Relaxed structures: amorphous B52N48 at 2.474 g/cm³

A learned potential made each cell by melting and quenching, and DFT then relaxed it at 0 K.

A cell of the glass, at a fixed density (B52N48), relaxed in r2SCAN+rVV10:
100
Lattice="9.3924 0 0 0 9.3924 0 0 0 9.3924" pbc="T T T"
B 1.408 7.744 0.041
B 3.325 2.024 0.661
N 4.751 2.131 0.696
B 8.309 7.905 0.783
N 7.165 8.734 0.774
B 5.308 4.712 0.882
N 3.96 5.19 0.918
B 8.792 5.537 1.035
N 2.372 1.048 1.161
N 9.287 1.373 1.335
N 1.831 7.841 1.389
B 5.724 1.594 1.588
N 7.036 2.234 1.67
B 7.376 3.648 1.702
N 8.735 4.219 1.691
N 8.477 6.791 1.667
B 1.206 1.757 1.756
N 1.623 5.239 1.8
N 6.222 4.539 1.941
B 2.211 9.178 1.923
B 3.076 4.875 1.997
B 6.295 8.613 1.961
B 0.75 4.09 2.076
N 5.421 0.314 2.214
B 1.847 6.641 2.228
B 8.194 1.521 2.265
N 1.388 2.879 2.589
B 7.602 6.731 2.831
N 6.521 7.602 2.945
N 3.453 4.104 3.122
B 6.17 5.186 3.235
B 2.672 2.937 3.308
N 2.174 9.237 3.372
B 4.975 0.21 3.57
N 2.394 6.794 3.55
N 8.122 1.319 3.651
N 7.546 5.564 3.691
B 3.088 8.091 3.718
N 5.062 5.752 3.919
N 4.423 8.279 3.971
B 5.543 7.229 4.136
B 3.966 4.856 4.228
B 1.004 9.093 4.197
B 8.622 4.932 4.257
B 3.159 2.045 4.527
B 7.539 2.343 4.463
B 1.294 6.739 4.481
B 8.984 0.555 4.661
B 5.159 1.358 4.732
N 0.417 5.621 4.736
N 8.534 3.49 4.819
B 0.602 2.938 5.128
N 6.288 2.216 5.165
N 1.027 7.984 5.151
N 3.963 1.477 5.495
B 2.245 3.339 5.487
N 3.285 4.492 5.506
N 6.262 7.305 5.522
N 0.403 1.579 5.556
N 8.206 8.93 5.637
B 9.197 7.979 5.922
B 6.84 8.526 6.01
B 0.15 5.654 6.16
B 8.325 3.803 6.279
B 5.412 6.609 6.429
B 6.196 2.678 6.501
B 1.204 1.393 6.668
B 3.863 4.909 6.712
N 5.334 5.184 6.707
N 9.147 6.839 6.847
B 3.705 1.595 6.924
N 0.049 4.431 6.879
N 2.31 2.41 6.958
N 7.169 3.59 7.029
N 5.979 9.23 6.954
N 4.411 7.33 7.189
B 4.623 8.728 7.189
N 3.573 0.229 7.548
N 1.099 0.294 7.61
N 5.221 2.139 7.572
B 6.164 4.508 7.631
B 2.342 8.997 7.812
B 5.996 0.858 7.943
N 3.111 5.299 7.926
B 3.312 6.751 7.907
B 9.094 6.731 8.229
B 9.289 9.326 8.247
B 1.826 2.874 8.283
B 9.355 4.279 8.299
N 2.297 7.65 8.352
N 8.274 0.901 8.519
N 0.408 2.951 8.729
B 5.231 2.849 8.913
N 5.786 4.14 8.978
N 9.034 5.51 8.997
N 9.302 8.007 9.048
B 7.06 0.382 9.147
B 3.279 4.579 9.145
B 9.089 1.822 9.346
N 2.836 3.189 9.255

A cell of the glass, at a fixed density (B52N48), relaxed in r2SCAN+rVV10:
100
Lattice="9.3924 0 0 0 9.3924 0 0 0 9.3924" pbc="T T T"
B 0.521 1.346 0.029
B 7.545 5.655 0.105
B 5.51 3.543 0.172
N 6.277 6.613 0.236
N 5.61 2.095 0.424
B 8.027 9.116 0.544
B 1.381 2.604 0.671
N 2.8 2.275 0.806
N 9.263 0.36 0.866
N 1.01 4.033 1.025
B 2.743 6.386 1.064
N 8.217 5.213 1.235
B 5.578 5.863 1.249
N 5.591 4.417 1.348
N 3.345 7.718 1.255
B 5.729 8.711 1.451
B 8.985 4.17 1.649
N 7.134 8.849 1.709
B 2.949 1.24 1.849
B 5.381 1.887 1.892
B 0.578 9.294 2.015
B 1.939 4.318 2.148
N 2.894 5.353 2.052
N 1.969 0.289 2.296
B 4.572 7.832 2.256
N 4.306 1.183 2.476
N 5.026 6.419 2.597
B 2.672 8.447 2.635
N 8.834 3.102 2.692
B 6.028 4.017 2.703
B 7.854 8.141 2.758
N 9.299 8.239 2.811
N 6.193 2.592 2.916
B 3.821 5.527 3.105
B 7.694 2.43 3.17
N 1.803 3.49 3.288
B 6.273 6.25 3.425
B 0.589 2.723 3.534
B 0.676 7.279 3.603
N 2.072 7.474 3.575
N 3.975 8.515 3.574
N 7.262 7.196 3.698
B 4.568 0.414 3.761
N 6.337 4.867 3.829
N 7.613 1.627 4.301
B 2.809 3.602 4.322
N 3.621 4.835 4.36
N 0.114 6.274 4.471
B 3.168 7.62 4.457
N 0.556 1.696 4.587
B 6.195 2.023 4.581
B 8.233 6.838 4.787
N 5.342 0.806 4.89
B 8.671 1.179 5.089
B 1.829 1.472 5.203
N 2.894 2.487 5.164
B 6.178 4.527 5.251
N 6.065 3.138 5.624
B 3.539 5.482 5.669
B 0.832 5.819 5.667
N 3.478 6.942 5.666
N 7.917 7.307 6.1
B 5.608 0.207 6.2
N 8.367 0.387 6.3
N 2.36 0.637 6.256
N 6.019 5.613 6.261
B 6.495 7.098 6.278
B 3.078 1.88 6.472
N 5.519 8.148 6.521
B 8.865 8.411 6.507
B 1.522 4.762 6.748
B 6.647 2.569 6.836
N 3.063 4.726 6.848
B 4.176 7.573 6.807
B 1.333 6.944 6.875
N 0.782 8.248 7.024
N 8.029 2.864 7.232
N 6.078 1.154 7.371
B 1.608 0.147 7.504
B 8.71 1.508 7.502
B 3.874 3.81 7.625
B 6.208 5 7.61
B 7.496 0.446 7.702
B 8.563 4.097 7.734
N 3.406 2.435 7.754
N 0.641 4.407 7.913
N 0.663 1.276 8.004
B 2.408 6.682 8.077
N 3.646 7.425 8.093
N 5.208 4.136 8.228
N 7.557 5.062 8.198
N 7.516 8.673 8.648
N 2.719 0.179 8.707
B 5.574 1.017 8.833
B 3.003 1.585 8.867
B 6.291 7.95 9.022
B 1.151 4.896 9.175
B 3.64 8.495 9.185
N 1.978 6.048 9.305
N 5.225 9.008 9.39

A cell of the glass, at a fixed density (B52N48), relaxed in r2SCAN+rVV10:
100
Lattice="9.3924 0 0 0 9.3924 0 0 0 9.3924" pbc="T T T"
N 2.648 4.696 0.021
B 6.703 5.812 0.286
B 2.627 0.419 0.517
B 0.162 4.2 0.486
N 5.662 2.352 0.724
N 9.294 5.58 0.704
N 3.467 1.5 0.828
B 6.856 7.707 0.824
B 6.533 3.466 0.929
N 6.921 9.073 1.059
B 8.986 1.956 1.214
N 3.886 6.142 1.208
B 1.232 8.006 1.226
N 0.341 3.142 1.394
B 2.816 5.099 1.472
N 1.904 9.195 1.572
N 6.369 6.483 1.683
B 4.904 6.996 1.83
B 9.313 6.187 2.028
N 9.136 0.85 2.148
B 5.484 2.692 2.113
B 3.317 1.949 2.164
B 1.185 0.792 2.272
N 0.939 7.154 2.282
N 6.703 3.473 2.377
N 4.952 8.333 2.432
B 6.206 9.198 2.382
B 1.248 3.256 2.594
N 2.165 4.52 2.578
N 1.975 1.892 2.776
N 4.326 2.633 2.849
N 8.393 6.044 3.12
B 7.002 6.213 3.078
B 8.321 0.84 3.293
B 3.781 8.586 3.294
N 6.893 0.47 3.457
B 1.735 6.972 3.476
N 3.042 7.369 3.682
N 0.517 3.653 3.84
B 6.635 3.654 3.815
B 1.35 4.789 3.778
N 3.546 0.43 3.953
B 2.449 1.415 4.215
B 4.183 3.153 4.195
N 6.298 6.313 4.336
N 5.326 4.03 4.442
N 1.131 6.04 4.444
B 9.092 6.319 4.39
B 9.01 2.865 4.589
B 9.092 1.075 4.79
N 7.611 3.296 4.775
B 5.222 5.392 4.763
N 3.025 2.686 4.933
B 6.692 0.599 4.959
N 1.203 0.767 5.051
B 3.455 7.15 5.087
B 4.227 0.185 5.257
B 7.022 6.888 5.512
N 8.493 6.959 5.481
N 7.976 0.498 5.609
N 4.142 5.859 5.589
N 5.489 0.914 5.679
B 0.737 2.019 6.015
B 2.178 3.094 6.011
B 1.749 9.177 5.979
B 7.203 3.438 6.136
B 3.795 8.159 6.225
N 3.141 0.149 6.338
B 0.081 7.138 6.594
N 6.308 7.235 6.677
B 3.6 5.185 6.816
N 0.985 8.26 6.841
B 5.442 1.686 6.918
B 4.797 7.01 6.897
B 8.281 0.537 6.976
N 2.56 4.147 6.983
N 7.793 4.42 7.016
N 6.241 2.87 7.079
N 9.342 1.544 7.208
B 9.037 4.769 7.539
N 0.141 6.091 7.626
B 3.429 0.502 7.678
B 6.973 7.83 7.798
B 6.779 3.924 7.943
N 4.212 5.936 7.888
N 4.543 1.331 8.012
N 7.582 9.166 8.013
B 1.444 8.45 8.203
B 9.156 2.292 8.344
B 1.961 4.13 8.306
N 0.391 3.741 8.434
N 2.476 9.373 8.588
B 0.317 6.458 8.998
N 6.963 7.032 8.994
B 3.735 5.681 9.192
B 7.595 0.405 9.322
N 6.682 4.455 9.303
N 0.848 7.726 9.28
N 8.293 1.72 9.386
B 4.595 1.785 9.377

A cell of the glass, at a fixed density (B52N48), relaxed in r2SCAN+rVV10:
100
Lattice="9.3924 0 0 0 9.3924 0 0 0 9.3924" pbc="T T T"
B 5.617 5.83 0.146
B 3.351 6.838 0.088
N 3.874 3.364 0.223
N 8.565 3.813 0.268
N 1.431 4.601 0.397
B 8.254 8.6 0.398
N 7.008 9.266 0.478
N 2.1 0.305 0.555
B 1.085 1.27 0.613
N 6.784 2.206 0.92
N 3.759 7.881 0.972
N 5.862 6.556 1.337
B 6.499 0.843 1.375
B 2.72 8.796 1.449
B 4.004 3.602 1.629
B 8.254 4.571 1.604
N 9.139 8.428 1.578
B 1.94 5.147 1.666
B 4.969 7.644 1.736
N 8.308 5.977 1.751
N 0.329 1.456 1.878
B 6.442 3.077 1.998
B 7.052 6.663 2.137
N 3.114 4.537 2.222
N 1.413 6.358 2.294
B 0.004 6.986 2.251
B 9.321 0.192 2.427
N 5.091 3.054 2.476
N 7.554 3.786 2.589
N 5.832 0.635 2.657
N 2.384 8.603 2.843
B 1.011 2.236 2.907
B 2.405 7.126 3.012
B 5.695 8.504 3.04
N 7.041 7.696 3.138
B 5.097 1.739 3.175
B 8.432 7.96 3.372
N 2.171 1.68 3.522
N 0.506 3.439 3.463
B 8.441 3.464 3.643
B 3.215 4.939 3.599
B 2.32 0.245 3.782
N 3.389 6.387 3.77
N 9.007 9.355 3.914
B 3.08 2.531 4.231
N 4.364 1.852 4.437
B 1.279 4.134 4.482
N 4.989 8.256 4.485
N 2.747 3.928 4.558
B 4.42 6.886 4.609
N 8.063 3.469 5.023
B 9.167 0.502 5.156
N 0.542 5.089 5.241
N 2.539 9.301 5.187
B 8.506 4.846 5.315
B 3.928 9.018 5.399
N 7.494 5.845 5.515
B 5.023 2.058 5.659
B 6.96 3.01 5.727
N 4.808 5.995 5.693
B 6.13 5.429 5.82
B 8.038 7.145 5.796
B 5.825 8.496 5.754
N 6.457 1.681 5.923
B 1.059 6.238 5.944
N 7.164 8.225 6.145
B 1.726 0.15 6.331
N 0.394 0.932 6.349
N 0.039 7.234 6.289
N 6.14 4.098 6.41
B 3.585 5.506 6.442
N 2.387 6.456 6.458
N 4.758 9.03 6.543
B 4.707 3.258 6.793
N 3.685 4.291 7.247
B 6.606 1.541 7.472
N 2.169 8.908 7.545
B 2.209 7.47 7.572
B 7.38 8.586 7.551
B 9.326 1.662 7.682
B 9.097 7.136 7.725
B 4.931 0.15 7.882
B 6.172 4.023 7.879
N 7.984 1.988 8.03
N 5.565 2.709 8.049
N 9.187 5.805 8.332
N 8.519 8.205 8.396
N 3.916 1.03 8.479
B 6.36 9.341 8.497
B 2.694 0.339 8.634
B 3.734 4.486 8.679
N 6.631 5.1 8.746
N 0.904 2.158 8.797
B 4.448 2.269 8.892
B 8.106 5.084 8.901
N 2.009 6.833 8.87
B 1.097 5.747 8.973
N 4.223 5.791 9.135
B 7.77 2.554 9.364
B 0.611 3.48 9.389
